Relaxed crystal structures

NaCuZr2F11 (P-1), relaxed in r2SCAN:
{"group": "P-1", "cell": {"a": 5.427, "b": 5.778, "c": 7.655, "alpha": 110.48, "beta": 96.34, "gamma": 106.29}, "sites": [["Na", "1a", 0, 0, 0], ["Cu", "1g", 0, 0.5, 0.5], ["Zr", "2i", 0.4855, 0.2678, 0.7637], ["F", "1f", 0.5, 0, 0.5], ["F", "2i", 0.2, 0.9325, 0.7228], ["F", "2i", 0.2013, 0.3797, 0.6509], ["F", "2i", 0.2538, 0.5099, 0.3479], ["F", "2i", 0.2245, 0.8009, 0.1142], ["F", "2i", 0.3613, 0.3316, 0.0294]]}

NaAgZr2F11 (P-1), relaxed in r2SCAN:
{"group": "P-1", "cell": {"a": 5.561, "b": 5.895, "c": 7.832, "alpha": 111.43, "beta": 95.73, "gamma": 105.86}, "sites": [["Na", "1a", 0, 0, 0], ["Ag", "1g", 0, 0.5, 0.5], ["Zr", "2i", 0.4903, 0.2631, 0.7695], ["F", "1f", 0.5, 0, 0.5], ["F", "2i", 0.2229, 0.9355, 0.7384], ["F", "2i", 0.203, 0.3576, 0.6619], ["F", "2i", 0.2749, 0.5091, 0.3416], ["F", "2i", 0.2254, 0.8073, 0.1166], ["F", "2i", 0.3565, 0.3396, 0.0265]]}

Na2AgCuF6 (P21/c), relaxed in r2SCAN:
{"group": "P2_1/n", "cell": {"a": 5.469, "b": 5.799, "c": 7.935, "beta": 91.07}, "sites": [["Cu", "2a", 0, 0, 0], ["Ag", "2d", 0, 0, 0.5], ["Na", "4e", 0.5174, 0.944, 0.2365], ["F", "4e", 0.1247, 0.0764, 0.2199], ["F", "4e", 0.7087, 0.175, 0.0446], ["F", "4e", 0.1622, 0.2684, 0.9129]]}

CsNaAg2F5 (P4/mmm), relaxed in r2SCAN:
{"group": "P4/mmm", "cell": {"a": 4.346, "c": 7.749}, "sites": [["Cs", "1a", 0, 0, 0], ["Na", "1b", 0, 0, 0.5], ["Ag", "2h", 0.5, 0.5, 0.3065], ["F", "1c", 0.5, 0.5, 0], ["F", "4i", 0, 0.5, 0.3218]]}

KNaAg2F5 (Pmc21), relaxed in r2SCAN:
{"group": "Pmc2_1", "cell": {"a": 7.545, "b": 6.102, "c": 6.027}, "sites": [["K", "2a", 0, 0.2281, 0], ["Na", "2b", 0.5, 0.2062, 0.0424], ["Ag", "4c", 0.3032, 0.2572, 0.506], ["F", "2a", 0, 0.2218, 0.524], ["F", "4c", 0.2994, 0.4372, 0.1925], ["F", "4c", 0.3144, 0.0411, 0.7989]]}

Na5Ag2F8 (Cmmm), relaxed in r2SCAN:
{"group": "Cmmm", "cell": {"a": 6.501, "b": 9.527, "c": 6.544}, "sites": [["Na", "2a", 0, 0, 0], ["Na", "8m", 0.25, 0.25, 0.2534], ["Ag", "2b", 0.5, 0, 0], ["Ag", "2d", 0, 0, 0.5], ["F", "4i", 0, 0.2368, 0], ["F", "4j", 0, 0.2307, 0.5], ["F", "8o", 0.2534, 0, 0.2297]]}

NaAg2CuF6 (P21), relaxed in r2SCAN:
{"group": "P2_1", "cell": {"a": 5.538, "b": 5.828, "c": 8.035, "beta": 90.91}, "sites": [["Cu", "2a", 0.7492, 0, 0.7643], ["Ag", "2a", 0.741, -0.0018, 0.2594], ["Na", "2a", 0.2654, 0.9353, 0.9952], ["Ag", "2a", 0.2192, 0.065, 0.5001], ["F", "2a", 0.8711, 0.0569, 0.9839], ["F", "2a", 0.6334, 0.9494, 0.54], ["F", "2a", 0.4671, 0.1748, 0.8141], ["F", "2a", 0.0381, 0.833, 0.7103], ["F", "2a", 0.9039, 0.2781, 0.692], ["F", "2a", 0.5874, 0.7249, 0.8309]]}

Na4AgHgF8 (Cmmm), relaxed in r2SCAN:
{"group": "Cmmm", "cell": {"a": 6.37, "b": 9.865, "c": 6.332}, "sites": [["Na", "8m", 0.25, 0.25, 0.2419], ["Ag", "2b", 0.5, 0, 0], ["Hg", "2d", 0, 0, 0.5], ["F", "4i", 0, 0.2566, 0], ["F", "4j", 0, 0.2248, 0.5], ["F", "8o", 0.2646, 0, 0.2429]]}

Na5AgPdF8 (Immm), relaxed in r2SCAN:
{"group": "Immm", "cell": {"a": 6.471, "b": 6.5, "c": 9.461}, "sites": [["Pd", "2a", 0, 0, 0], ["Ag", "2c", 0.5, 0.5, 0], ["Na", "2b", 0, 0.5, 0.5], ["Na", "8k", 0.25, 0.25, 0.25], ["F", "8n", 0.2459, 0.2318, 0], ["F", "4i", 0, 0, 0.2346], ["F", "4j", 0.5, 0, 0.2319]]}

Na2AgCoF6 (P21/c), relaxed in r2SCAN:
{"group": "P2_1/n", "cell": {"a": 5.412, "b": 5.837, "c": 7.871, "beta": 91.38}, "sites": [["Co", "2a", 0, 0, 0], ["Ag", "2d", 0, 0, 0.5], ["Na", "4e", 0.5147, 0.9513, 0.2318], ["F", "4e", 0.1227, 0.0929, 0.21], ["F", "4e", 0.7136, 0.163, 0.0341], ["F", "4e", 0.149, 0.2522, 0.9023]]}

Na2AgHgF6 (P21/c), relaxed in r2SCAN:
{"group": "P2_1/n", "cell": {"a": 5.748, "b": 6.153, "c": 8.261, "beta": 93.54}, "sites": [["Ag", "2a", 0, 0, 0], ["Hg", "2d", 0, 0, 0.5], ["Na", "4e", 0.5081, 0.936, 0.2187], ["F", "4e", 0.1501, 0.0997, 0.2276], ["F", "4e", 0.6846, 0.1547, 0.0401], ["F", "4e", 0.2125, 0.3332, 0.8921]]}

Na4HgPdF8 (Cmmm), relaxed in r2SCAN:
{"group": "Cmmm", "cell": {"a": 6.422, "b": 9.523, "c": 6.431}, "sites": [["Na", "8m", 0.25, 0.25, 0.2451], ["Pd", "2b", 0.5, 0, 0], ["Hg", "2d", 0, 0, 0.5], ["F", "4i", 0, 0.2727, 0], ["F", "4j", 0, 0.2332, 0.5], ["F", "8o", 0.2579, 0, 0.2403]]}
